Relaxed structures: Fm-3m TiN(100) on Cmce KO(010)

5 cells of TiN(100) on 1 of KO(010), with [031] along [001]; the film is strained by −0.4% and −4.0% in the plane and +1.0% along its normal. The learned potential PET-MAD placed the film on the substrate, for up to three pairs of terminations. DFT then relaxed up to 6 Å on each side of the interface, with the rest of the substrate held and the rest of the film rigid, and the same atoms of each slab alone.

The interface (24 K, 30 N, 24 O and 30 Ti atoms), relaxed in r2SCAN+rVV10:
108
Lattice="6.4235 0 0 0 6.6636 0 0 0 46.08" pbc="T T F"
K 4.815 1.672 7.021
K 4.81 5.008 7.021
O 0.306 0.004 7.382
O 2.901 3.335 7.378
O 5.886 0.002 8.643
O 3.746 3.333 8.64
K 1.603 1.67 8.979
K 1.606 5.006 8.979
K 4.811 1.672 10.394
K 4.819 5.002 10.394
O 2.767 0 10.803
O 0.442 3.333 10.802
O 3.655 0 12.025
O 5.98 3.332 12.025
K 1.606 1.666 12.512
K 1.606 4.998 12.512
K 4.818 1.666 13.767
K 4.818 4.998 13.767
O 0.443 0 14.254
O 2.768 3.332 14.254
O 5.98 0 15.481
O 3.655 3.332 15.481
K 1.606 1.666 15.968
K 1.606 4.998 15.968
K 4.818 1.666 17.222
K 4.818 4.998 17.222
O 2.768 0 17.709
O 0.443 3.332 17.709
O 3.655 0 18.936
O 5.98 3.332 18.936
K 1.606 1.666 19.423
K 1.606 4.998 19.423
K 4.818 1.666 20.678
K 4.818 4.998 20.678
O 0.443 0 21.165
O 2.768 3.332 21.165
O 3.644 3.338 22.393
O 6.013 6.649 22.408
K 1.752 1.526 22.715
K 1.619 4.973 22.76
O 0.428 3.047 24.143
K 4.623 1.679 24.232
K 5.013 4.981 24.163
O 2.806 6.451 24.741
O 6.324 3.268 25.531
K 2.348 4.045 25.624
K 0.69 0.801 25.659
O 3.674 6.414 25.981
Ti 3.359 6.49 28.188
N 1.412 0.504 28.258
N 3.997 1.844 28.28
N 2.702 4.485 28.278
N 5.296 5.828 28.274
N 0.146 3.158 28.353
Ti 5.903 1.19 28.529
Ti 2.067 2.487 28.532
Ti 4.654 3.828 28.486
Ti 0.768 5.144 28.509
N 3.356 6.495 30.403
Ti 1.447 0.478 30.486
N 5.93 1.165 30.49
Ti 3.987 1.803 30.509
N 2.073 2.499 30.487
Ti 0.142 3.165 30.53
N 4.636 3.825 30.465
Ti 2.725 4.526 30.495
N 0.781 5.16 30.478
Ti 5.263 5.842 30.498
N 1.43 0.493 32.631
Ti 5.924 1.164 32.564
N 3.999 1.825 32.634
Ti 2.075 2.494 32.563
N 0.144 3.163 32.646
Ti 4.638 3.831 32.561
N 2.714 4.498 32.631
Ti 0.788 5.159 32.563
N 5.283 5.829 32.632
Ti 3.357 6.492 32.574
N 5.927 1.163 34.725
N 2.073 2.496 34.725
N 4.643 3.829 34.725
N 0.788 5.161 34.725
N 3.358 6.494 34.725
Ti 1.43 0.497 34.759
Ti 3.999 1.83 34.759
Ti 0.145 3.163 34.759
Ti 2.714 4.495 34.759
Ti 5.284 5.828 34.759
Ti 5.923 1.161 36.849
Ti 2.069 2.494 36.849
Ti 4.639 3.826 36.849
Ti 0.784 5.159 36.849
Ti 3.354 6.492 36.849
N 1.429 0.495 36.872
N 3.998 1.828 36.872
N 0.144 3.16 36.872
N 2.713 4.493 36.872
N 5.283 5.826 36.872
Ti 1.429 0.494 38.874
Ti 3.998 1.827 38.874
Ti 0.144 3.16 38.874
Ti 2.713 4.493 38.874
Ti 5.283 5.825 38.874
N 5.926 1.163 39.084
N 2.072 2.496 39.084
N 4.642 3.829 39.084
N 0.788 5.161 39.084
N 3.357 6.494 39.084

The strained slab of Fm-3m TiN(100) alone (30 N and 30 Ti atoms), relaxed in r2SCAN+rVV10:
60
Lattice="6.4235 0 0 0 6.6636 0 0 0 24" pbc="T T F"
N 1.446 0.491 6.609
N 4.015 1.824 6.609
N 0.161 3.157 6.609
N 2.731 4.489 6.609
N 5.3 5.822 6.609
Ti 5.942 1.158 6.805
Ti 2.088 2.49 6.805
Ti 4.658 3.823 6.805
Ti 0.803 5.156 6.805
Ti 3.373 6.489 6.805
Ti 1.446 0.492 8.834
N 5.942 1.158 8.789
Ti 4.015 1.824 8.834
N 2.088 2.491 8.788
Ti 0.161 3.157 8.834
N 4.658 3.823 8.788
Ti 2.731 4.49 8.834
N 0.804 5.156 8.789
Ti 5.3 5.822 8.834
N 3.373 6.489 8.789
Ti 5.943 1.158 10.883
Ti 2.089 2.491 10.883
Ti 4.658 3.824 10.883
Ti 0.804 5.157 10.883
Ti 3.373 6.489 10.883
N 1.446 0.492 10.963
N 4.016 1.825 10.963
N 0.162 3.157 10.963
N 2.731 4.49 10.963
N 5.3 5.823 10.963
Ti 1.446 0.493 13.085
N 5.944 1.158 13.052
Ti 4.015 1.825 13.085
N 2.089 2.491 13.052
Ti 0.161 3.158 13.085
N 4.659 3.824 13.052
Ti 2.731 4.491 13.085
N 0.805 5.156 13.052
Ti 5.3 5.824 13.085
N 3.374 6.489 13.052
N 1.445 0.49 15.198
Ti 5.939 1.156 15.176
N 4.014 1.823 15.198
Ti 2.085 2.489 15.176
N 0.16 3.156 15.198
Ti 4.655 3.822 15.176
N 2.729 4.488 15.198
Ti 0.801 5.154 15.176
N 5.299 5.821 15.198
Ti 3.37 6.487 15.176
Ti 1.445 0.49 17.201
Ti 4.014 1.822 17.201
Ti 0.16 3.155 17.201
Ti 2.73 4.488 17.201
Ti 5.299 5.821 17.201
N 5.943 1.158 17.411
N 2.089 2.491 17.411
N 4.658 3.824 17.411
N 0.804 5.157 17.411
N 3.373 6.489 17.411
